Relaxed structures from a DFT study of O on N's site at the threading mixed (a+c) dislocation in AlN (P63mc)

They can include metastable forms and reference structures, such as a clean host or a free molecule. Learned potentials proposed many of the starting structures, and made any amorphous part.

The defect in the dipole's cell (Al336N335O, charge +1), relaxed in r2SCAN:
672
Lattice="18.421 -18.8895 1.8583 18.7425 18.8895 -2.6399 0 0 9.9566" pbc="T T T"
N 22.89 11.657 -1.55
N 16.693 11.756 -1.463
Al 27.481 7.238 -1.414
N 19.827 11.697 -1.425
Al 25.933 9.857 -1.275
N 21.564 14.375 -1.28
N 15.345 14.526 -1.333
Al 13.484 9.951 -1.164
N 18.498 14.413 -1.24
Al 24.43 7.209 -1.084
Al 26.064 4.58 -1.046
Al 15.106 7.208 -1.005
Al 22.872 9.872 -1.004
Al 24.459 12.522 -1.024
N 20.396 17.098 -0.965
Al 18.256 7.215 -0.888
Al 21.364 7.201 -0.914
Al 16.649 9.923 -0.943
Al 19.785 9.893 -0.893
Al 15.131 12.663 -0.919
N 17.319 17.162 -0.934
Al 27.896 2.03 -0.761
Al 16.833 4.516 -0.802
Al 19.957 4.518 -0.772
Al 23.035 4.518 -0.844
Al 18.304 12.594 -0.787
Al 21.407 12.568 -0.823
Al 24.849 1.848 -0.673
Al 34.495 0.991 -0.625
Al 31.412 1.239 -0.64
Al 18.682 1.819 -0.582
Al 21.77 1.818 -0.604
Al 17.051 15.341 -0.564
Al 20.096 15.285 -0.566
Al 29.569 -0.487 -0.489
Al 23.581 -0.879 -0.384
Al 26.647 -0.804 -0.384
N 31.869 4.676 -0.309
Al 18.928 18.019 -0.253
Al 9.443 0.452 -0.073
Al 33.411 3.708 -0.085
Al 28.503 -3.457 0.044
N 7.096 4.414 -0.016
Al 6.554 0.778 0.056
Al 3.498 0.868 0.068
Al 13.178 -3.683 0.229
N 28.969 4.652 0.322
N 8.835 7.102 0.297
Al 5.432 3.538 0.389
N 10.405 9.923 0.445
Al 30.274 -6.179 0.49
N 10.374 4.272 0.474
N 27.431 7.254 0.466
N 8.716 -4.668 0.626
Al 8.622 3.432 0.6
N 11.965 7.122 0.646
N 25.892 9.883 0.609
Al 11.765 -6.373 0.703
Al 30.541 3.904 0.721
Al 7.194 6.206 0.697
N 7.168 -7.276 0.786
N 26.049 4.559 0.834
N 24.409 7.211 0.802
N 13.515 9.964 0.753
Al 29.009 6.411 0.881
N 15.123 7.201 0.907
N 22.846 9.889 0.888
N 24.407 12.562 0.863
Al 10.252 -9.02 0.971
Al 10.271 -3.877 0.991
N 32.689 -1.504 0.963
N 13.679 4.414 0.959
N 23.045 4.505 1.049
Al 10.362 6.123 1.036
N 18.266 7.211 1.015
N 21.362 7.2 0.982
Al 27.466 9.011 1.035
N 16.66 9.93 0.964
N 19.775 9.906 1.006
N 15.158 12.689 0.989
N 27.951 1.956 1.122
N 16.855 4.498 1.106
N 19.975 4.505 1.128
N 18.284 12.624 1.116
N 21.369 12.598 1.074
Al 8.741 -6.416 1.196
N 5.821 -4.576 1.163
N 24.883 1.818 1.227
Al 11.935 8.974 1.185
N 34.52 1.063 1.283
N 31.45 1.378 1.255
N 12.504 1.611 1.326
N 15.61 1.763 1.31
N 18.706 1.8 1.321
N 21.797 1.799 1.297
Al 25.976 6.348 1.305
Al 13.519 11.791 1.35
N 20.022 15.321 1.333
N 16.928 15.359 1.333
Al 32.665 -3.23 1.4
N 29.569 -0.517 1.377
Al 27.614 3.746 1.389
Al 13.555 6.258 1.412
Al 24.405 8.985 1.367
N 7.795 -1.97 1.496
N 20.529 -0.909 1.53
N 23.613 -0.903 1.516
N 26.68 -0.843 1.508
Al 12.164 3.438 1.537
Al 22.925 6.304 1.542
Al 15.072 9.025 1.456
Al 22.909 11.651 1.539
N 4.728 -1.836 1.606
N 11.322 -1.332 1.63
N 14.355 -0.996 1.631
N 17.442 -0.92 1.565
Al 24.614 3.63 1.641
Al 16.712 6.315 1.594
Al 19.837 6.31 1.632
Al 18.22 9.011 1.582
Al 21.33 8.988 1.552
Al 16.697 11.72 1.602
N 18.865 18.053 1.643
N 22.323 -14.388 1.713
N 19.206 -14.339 1.732
Al 7.384 -3.751 1.724
N 22.345 -3.619 1.73
Al 34.324 -0.738 1.658
Al 15.323 3.582 1.714
Al 19.83 11.683 1.654
N 19.244 -3.615 1.751
N 25.481 -3.591 1.795
Al 31.32 -0.475 1.802
N 9.415 0.484 1.789
Al 18.451 3.613 1.773
Al 21.549 3.609 1.751
N 33.385 3.791 1.786
Al 15.324 14.429 1.796
Al 18.467 14.386 1.849
Al 21.55 14.354 1.807
N 16.149 -14.272 1.891
N 20.931 -11.686 1.872
N 24.079 -11.736 1.927
N 22.548 -9.02 1.93
N 20.938 -6.317 1.871
N 24.063 -6.32 1.906
N 16.174 -3.635 1.86
N 28.703 -3.475 1.938
N 6.563 0.818 1.945
Al 23.379 0.917 1.937
Al 26.488 0.996 1.882
Al 29.603 1.438 1.94
Al 18.844 -17.976 1.96
N 17.833 -11.645 1.972
N 19.428 -8.992 1.956
N 25.693 -9.026 2.047
N 17.841 -6.309 1.957
Al 4.4 -3.645 1.981
Al 14.131 0.833 2.006
N 3.516 0.897 1.966
Al 17.201 0.897 1.987
Al 20.286 0.905 1.972
N 16.34 -8.981 2.127
N 27.214 -6.256 2.074
N 13.152 -3.76 2.096
Al 33.05 2.015 2.055
Al 17.307 17.127 2.146
Al 20.375 17.073 2.115
Al 20.733 -15.294 2.219
N 14.765 -11.609 2.244
N 14.776 -6.342 2.18
Al 19.02 -1.803 2.205
Al 22.104 -1.8 2.181
Al 25.199 -1.76 2.194
Al 28.313 -1.626 2.19
Al 11.176 0.521 2.174
Al 17.664 -15.253 2.303
Al 15.95 -1.825 2.279
Al 9.491 -1.492 2.332
Al 6.348 -1.018 2.279
Al 3.252 -0.923 2.341
N 5.454 3.573 2.296
Al 22.473 -12.617 2.424
N 13.264 -8.974 2.443
N 30.403 -6.091 2.412
Al 17.74 -4.507 2.449
Al 20.813 -4.507 2.373
Al 23.932 -4.498 2.394
Al 12.902 -1.969 2.391
Al 19.373 -12.578 2.452
Al 20.98 -9.902 2.509
Al 24.101 -9.931 2.55
Al 19.402 -7.199 2.52
Al 22.502 -7.212 2.488
Al 27.122 -4.411 2.526
N 8.639 3.439 2.492
N 30.405 3.695 2.488
Al 16.316 -12.533 2.642
Al 17.898 -9.877 2.616
Al 25.639 -7.196 2.588
N 11.713 -6.343 2.581
Al 14.718 -4.552 2.649
Al 8.197 1.593 2.649
N 7.223 6.225 2.606
N 11.722 -11.598 2.662
Al 27.24 -9.949 2.741
Al 16.342 -7.203 2.688
Al 5.116 1.743 2.659
Al 2.039 1.806 2.668
Al 28.787 -7.117 2.837
N 10.143 -3.659 2.762
Al 31.952 4.606 2.806
N 28.954 6.363 2.761
Al 14.837 -9.853 2.875
N 10.202 -8.996 2.851
N 27.42 8.982 2.919
Al 13.293 -12.479 3.033
Al 13.294 -7.208 3.005
Al 7.101 4.374 3.047
N 10.418 6.126 2.958
N 8.685 -6.362 3.075
Al 11.703 -4.553 3.096
Al 30.442 -4.289 3.073
N 32.241 -3.407 3.126
N 11.973 8.962 3.101
N 25.926 6.311 3.192
Al 11.785 -9.852 3.26
N 27.521 3.665 3.256
N 13.584 6.245 3.323
N 24.367 8.968 3.256
N 13.546 11.795 3.265
Al 10.26 -7.247 3.444
N 12.142 3.45 3.429
Al 29.08 4.623 3.438
N 22.886 6.279 3.436
Al 8.805 7.083 3.356
N 15.091 9.024 3.367
N 21.309 8.983 3.448
N 22.889 11.658 3.428
N 34.248 -0.751 3.543
N 24.552 3.587 3.533
N 16.708 6.303 3.499
N 19.813 6.295 3.532
N 18.216 9.014 3.485
Al 10.373 9.899 3.502
N 16.703 11.747 3.512
N 7.28 -3.664 3.59
N 15.301 3.562 3.62
N 21.503 3.578 3.65
Al 10.417 4.293 3.558
Al 27.48 7.239 3.565
N 19.826 11.7 3.553
Al 8.835 -4.625 3.745
N 31.31 -0.533 3.668
N 18.418 3.588 3.676
Al 11.946 7.122 3.706
Al 25.933 9.857 3.703
N 18.469 14.421 3.749
N 21.555 14.378 3.701
N 15.318 14.501 3.683
N 23.333 0.877 3.839
N 26.442 0.944 3.786
N 29.553 1.33 3.83
Al 13.494 9.939 3.819
N 18.861 -17.944 3.862
Al 7.216 -7.257 3.883
N 4.324 -3.599 3.873
N 14.104 0.799 3.902
N 17.165 0.864 3.887
N 20.244 0.871 3.873
N 33.032 2.05 3.936
Al 26.064 4.579 3.933
Al 24.43 7.209 3.894
N 11.156 0.552 4.05
Al 13.655 4.452 4.02
Al 15.109 7.203 3.974
Al 16.653 9.917 4.036
Al 22.871 9.873 3.974
Al 24.458 12.522 3.955
N 20.389 17.099 4.015
N 17.308 17.152 4.045
N 20.749 -15.268 4.121
N 18.98 -1.837 4.104
N 22.069 -1.834 4.082
N 25.169 -1.802 4.095
N 28.27 -1.703 4.091
Al 32.664 -1.614 4.066
Al 23.035 4.518 4.134
Al 18.257 7.213 4.09
Al 21.365 7.201 4.064
Al 19.785 9.894 4.085
Al 15.139 12.64 4.069
N 17.67 -15.217 4.198
N 15.909 -1.864 4.175
N 9.431 -1.384 4.234
N 6.286 -0.964 4.182
N 3.189 -0.878 4.241
Al 27.897 2.029 4.22
Al 16.834 4.515 4.176
Al 19.957 4.517 4.206
Al 18.301 12.597 4.193
Al 21.405 12.57 4.157
N 19.371 -12.558 4.349
N 22.485 -12.594 4.326
Al 5.835 -4.598 4.261
N 17.698 -4.535 4.343
N 20.785 -4.53 4.272
N 23.916 -4.521 4.299
N 12.882 -2.024 4.27
Al 31.416 1.244 4.349
Al 24.852 1.847 4.305
N 20.976 -9.894 4.408
N 19.379 -7.208 4.416
N 22.496 -7.219 4.392
N 27.113 -4.445 4.443
Al 34.506 1.001 4.367
Al 12.505 1.674 4.396
Al 15.593 1.791 4.385
Al 18.683 1.818 4.397
Al 21.771 1.817 4.374
Al 16.973 15.335 4.417
Al 20.076 15.286 4.413
N 16.298 -12.509 4.528
N 17.876 -9.871 4.508
N 24.113 -9.925 4.457
N 25.655 -7.208 4.5
N 14.657 -4.588 4.533
Al 29.578 -0.491 4.482
N 8.144 1.657 4.54
Al 17.39 -17.02 4.592
N 16.3 -7.216 4.577
Al 7.743 -2.044 4.596
Al 17.425 -0.896 4.643
Al 20.505 -0.891 4.607
Al 23.588 -0.88 4.594
Al 26.664 -0.81 4.589
N 1.989 1.845 4.567
N 5.072 1.79 4.558
N 27.27 -9.958 4.656
N 28.828 -7.145 4.75
Al 4.7 -1.868 4.685
Al 11.293 -1.213 4.726
Al 14.342 -0.954 4.707
N 31.868 4.679 4.67
Al 18.912 18.013 4.725
Al 19.249 -14.365 4.815
Al 22.347 -14.415 4.787
N 14.797 -9.862 4.761
Al 19.229 -3.597 4.829
Al 22.32 -3.6 4.802
N 13.244 -12.504 4.912
N 13.237 -7.236 4.889
Al 20.929 -6.305 4.949
Al 16.173 -3.609 4.945
Al 25.445 -3.566 4.854
Al 9.443 0.451 4.905
Al 33.412 3.713 4.894
Al 16.212 -14.302 4.984
Al 20.946 -11.697 4.95
Al 24.073 -11.749 4.996
Al 19.439 -8.988 5.037
Al 22.541 -9.017 5.004
Al 17.846 -6.296 5.041
Al 24.042 -6.307 4.98
N 11.618 -4.633 4.965
N 30.348 -4.309 4.952
Al 6.555 0.778 5.034
Al 3.501 0.869 5.047
N 7.096 4.412 4.962
Al 17.869 -11.655 5.059
N 11.737 -9.877 5.141
Al 25.67 -9.031 5.114
Al 27.183 -6.252 5.142
Al 28.625 -3.462 5.079
Al 16.367 -8.977 5.216
Al 13.178 -3.683 5.208
Al 14.819 -11.628 5.337
N 10.201 -7.279 5.324
Al 14.798 -6.321 5.274
N 28.964 4.655 5.3
N 8.833 7.095 5.273
Al 5.432 3.537 5.368
N 27.429 7.256 5.444
N 10.396 9.903 5.417
Al 13.308 -8.983 5.538
Al 30.343 -6.16 5.496
N 10.374 4.27 5.452
N 8.715 -4.667 5.605
Al 8.622 3.431 5.578
N 11.964 7.117 5.624
N 25.891 9.884 5.588
Al 11.764 -6.373 5.681
Al 30.536 3.914 5.698
Al 7.193 6.203 5.675
N 13.514 9.949 5.738
Al 11.781 -11.622 5.761
N 7.167 -7.276 5.764
N 26.049 4.558 5.813
N 24.409 7.211 5.781
N 24.406 12.562 5.842
Al 10.252 -9.019 5.949
N 13.679 4.413 5.938
Al 29.007 6.414 5.86
N 15.124 7.198 5.887
N 16.659 9.929 5.944
N 22.845 9.889 5.866
Al 10.27 -3.876 5.97
N 32.65 -1.594 5.957
N 23.045 4.505 6.027
Al 10.361 6.12 6.014
N 18.266 7.211 5.994
N 21.362 7.201 5.96
Al 27.465 9.012 6.014
N 19.775 9.906 5.984
N 15.145 12.669 5.974
N 5.818 -4.576 6.142
Al 32.263 -3.405 6.15
N 27.95 1.952 6.103
N 16.855 4.497 6.085
N 19.975 4.505 6.107
N 18.279 12.62 6.095
N 21.367 12.598 6.053
Al 8.741 -6.415 6.175
N 31.449 1.347 6.242
N 24.881 1.818 6.205
Al 11.931 8.967 6.163
N 34.51 1.031 6.269
N 12.504 1.61 6.304
N 15.61 1.763 6.289
N 18.706 1.8 6.299
N 21.796 1.8 6.275
Al 25.976 6.347 6.283
Al 24.404 8.985 6.345
Al 13.501 11.781 6.322
N 20.012 15.32 6.311
N 16.894 15.354 6.314
N 29.558 -0.54 6.353
Al 27.614 3.744 6.369
Al 13.555 6.257 6.391
Al 15.072 9.023 6.434
N 17.337 -16.99 6.488
N 7.793 -1.97 6.475
N 17.442 -0.919 6.543
N 20.527 -0.909 6.508
N 23.609 -0.903 6.494
N 26.673 -0.846 6.486
Al 12.163 3.437 6.516
Al 22.925 6.304 6.52
Al 21.329 8.988 6.53
Al 22.908 11.652 6.517
N 4.725 -1.836 6.585
N 11.322 -1.332 6.608
N 14.355 -0.996 6.609
Al 34.278 -0.793 6.628
Al 24.613 3.629 6.619
Al 16.712 6.314 6.572
Al 19.837 6.31 6.61
Al 18.219 9.012 6.56
Al 16.689 11.723 6.583
Al 19.827 11.684 6.632
N 18.853 18.05 6.622
N 22.324 -14.388 6.691
N 19.208 -14.337 6.711
Al 7.382 -3.75 6.703
N 19.242 -3.615 6.728
N 22.34 -3.619 6.706
Al 15.323 3.581 6.692
Al 21.549 3.609 6.729
Al 15.237 14.452 6.692
N 20.931 -11.686 6.85
N 20.936 -6.317 6.849
N 16.174 -3.635 6.838
N 25.465 -3.595 6.761
Al 31.312 -0.514 6.778
N 9.415 0.483 6.768
Al 18.451 3.613 6.751
N 33.386 3.78 6.762
Al 18.445 14.388 6.812
Al 21.543 14.355 6.782
Al 18.849 -17.973 6.941
N 16.151 -14.269 6.87
N 24.078 -11.738 6.905
N 19.428 -8.992 6.934
N 22.546 -9.021 6.908
N 17.84 -6.309 6.935
N 24.059 -6.323 6.885
N 6.562 0.818 6.923
N 3.514 0.896 6.945
Al 23.377 0.917 6.915
Al 26.484 0.994 6.858
Al 29.6 1.416 6.912
N 17.833 -11.644 6.95
N 25.689 -9.033 7.024
Al 4.394 -3.645 6.96
N 28.64 -3.489 6.987
Al 14.13 0.833 6.984
Al 17.2 0.897 6.966
Al 20.285 0.905 6.95
Al 33.047 2 7.028
N 16.34 -8.98 7.105
N 27.205 -6.27 7.053
N 13.152 -3.76 7.074
Al 17.288 17.121 7.112
Al 20.367 17.072 7.089
Al 20.734 -15.294 7.198
N 14.765 -11.608 7.222
N 14.776 -6.342 7.158
Al 19.018 -1.803 7.183
Al 22.1 -1.801 7.158
Al 25.19 -1.764 7.167
Al 28.287 -1.626 7.18
Al 11.175 0.521 7.153
Al 17.666 -15.25 7.284
Al 15.949 -1.825 7.257
Al 9.489 -1.491 7.31
Al 6.346 -1.018 7.258
Al 3.247 -0.924 7.32
N 5.453 3.572 7.275
Al 19.373 -12.578 7.431
Al 22.472 -12.618 7.402
N 13.264 -8.973 7.422
N 30.378 -6.174 7.404
Al 17.738 -4.507 7.427
Al 20.809 -4.507 7.35
Al 23.918 -4.5 7.368
Al 12.902 -1.969 7.369
Al 20.979 -9.903 7.487
Al 24.098 -9.935 7.528
Al 19.401 -7.199 7.499
Al 22.498 -7.214 7.467
Al 27.062 -4.428 7.503
N 8.639 3.438 7.47
N 30.408 3.694 7.463
Al 16.317 -12.532 7.62
N 11.721 -11.597 7.641
Al 17.898 -9.877 7.595
Al 25.63 -7.206 7.564
N 11.712 -6.343 7.56
Al 14.718 -4.552 7.627
Al 8.196 1.593 7.628
Al 5.115 1.742 7.637
Al 2.035 1.804 7.647
N 7.221 6.222 7.584
Al 27.235 -9.959 7.717
Al 16.342 -7.202 7.666
N 10.142 -3.66 7.741
N 28.955 6.361 7.74
N 10.201 -8.996 7.83
Al 28.77 -7.149 7.813
Al 31.955 4.601 7.783
Al 14.837 -9.853 7.854
Al 30.27 -4.336 7.883
N 10.417 6.125 7.937
N 27.42 8.982 7.897
Al 13.293 -12.476 8.012
Al 13.294 -7.207 7.983
N 32.076 -3.487 8.027
Al 7.1 4.372 8.025
N 8.684 -6.362 8.054
Al 11.703 -4.553 8.075
N 11.966 8.965 8.081
Al 11.785 -9.851 8.238
N 27.521 3.666 8.235
N 25.926 6.311 8.17
N 24.367 8.967 8.234
N 13.512 11.831 8.242
N 13.582 6.247 8.301
Al 8.802 7.08 8.335
N 15.084 9.034 8.345
Al 10.26 -7.247 8.422
N 12.142 3.451 8.407
Al 29.083 4.62 8.416
N 22.886 6.279 8.415
N 21.309 8.983 8.426
N 34.219 -0.775 8.515
N 24.552 3.587 8.511
Al 10.417 4.293 8.537
N 16.706 6.306 8.478
N 19.812 6.296 8.511
N 18.213 9.017 8.463
Al 10.359 9.888 8.486
N 7.279 -3.664 8.569
N 15.3 3.563 8.598
N 21.502 3.578 8.628
Al 8.834 -4.625 8.723
N 31.291 -0.547 8.651
N 18.417 3.589 8.655
Al 11.945 7.123 8.684
N 18.858 -17.949 8.841
N 23.331 0.877 8.817
N 26.439 0.944 8.763
N 29.547 1.324 8.801
Al 7.216 -7.257 8.862
N 4.321 -3.599 8.851
N 14.103 0.799 8.88
N 17.165 0.864 8.865
N 20.243 0.872 8.851
N 33.028 2.045 8.909
Al 32.625 -1.664 9
N 11.155 0.552 9.028
Al 13.655 4.453 8.998
N 20.748 -15.269 9.1
N 18.978 -1.836 9.082
N 22.064 -1.834 9.06
N 25.159 -1.803 9.071
N 28.256 -1.7 9.08
N 17.667 -15.225 9.178
Al 5.833 -4.598 9.239
N 12.882 -2.024 9.248
N 15.908 -1.864 9.153
N 9.43 -1.383 9.212
N 6.284 -0.964 9.16
N 3.185 -0.879 9.22
N 19.37 -12.561 9.327
N 22.483 -12.596 9.304
N 17.695 -4.535 9.321
N 20.777 -4.531 9.251
N 23.893 -4.523 9.276
N 20.973 -9.896 9.387
N 24.109 -9.929 9.435
N 19.376 -7.209 9.395
N 22.489 -7.222 9.37
N 27.027 -4.46 9.414
Al 12.505 1.675 9.374
Al 15.592 1.792 9.363
N 16.298 -12.513 9.507
N 17.875 -9.872 9.487
N 25.637 -7.218 9.476
N 14.656 -4.588 9.511
N 8.143 1.658 9.518
N 1.986 1.844 9.545
N 5.071 1.79 9.536
Al 17.38 -17.033 9.568
N 27.262 -9.966 9.634
N 16.299 -7.217 9.555
Al 7.742 -2.044 9.574
Al 17.424 -0.895 9.621
Al 20.502 -0.89 9.585
N 14.797 -9.863 9.74
N 28.788 -7.172 9.733
O 29.965 -4.499 9.656
Al 4.697 -1.868 9.662
Al 11.293 -1.213 9.703
Al 14.341 -0.954 9.685
Al 19.247 -14.369 9.793
Al 22.346 -14.417 9.766
Al 19.225 -3.597 9.808
Al 22.308 -3.6 9.783
Al 25.405 -3.565 9.843
N 13.245 -12.508 9.89
Al 20.945 -11.699 9.928
N 13.237 -7.236 9.867
Al 20.925 -6.305 9.927
N 11.618 -4.634 9.943
Al 16.172 -3.609 9.924
Al 16.211 -14.307 9.961
Al 24.072 -11.751 9.975
Al 17.868 -11.657 10.037
Al 19.437 -8.99 10.016
Al 22.538 -9.019 9.983
Al 17.845 -6.296 10.019
Al 24.032 -6.309 9.957
N 11.738 -9.879 10.12
Al 25.664 -9.036 10.093
Al 27.151 -6.259 10.12
Al 16.366 -8.978 10.195
Al 14.819 -11.63 10.316
N 10.202 -7.28 10.302
Al 14.797 -6.321 10.253
Al 13.308 -8.984 10.516
Al 11.783 -11.624 10.739
N 17.33 -16.996 11.463
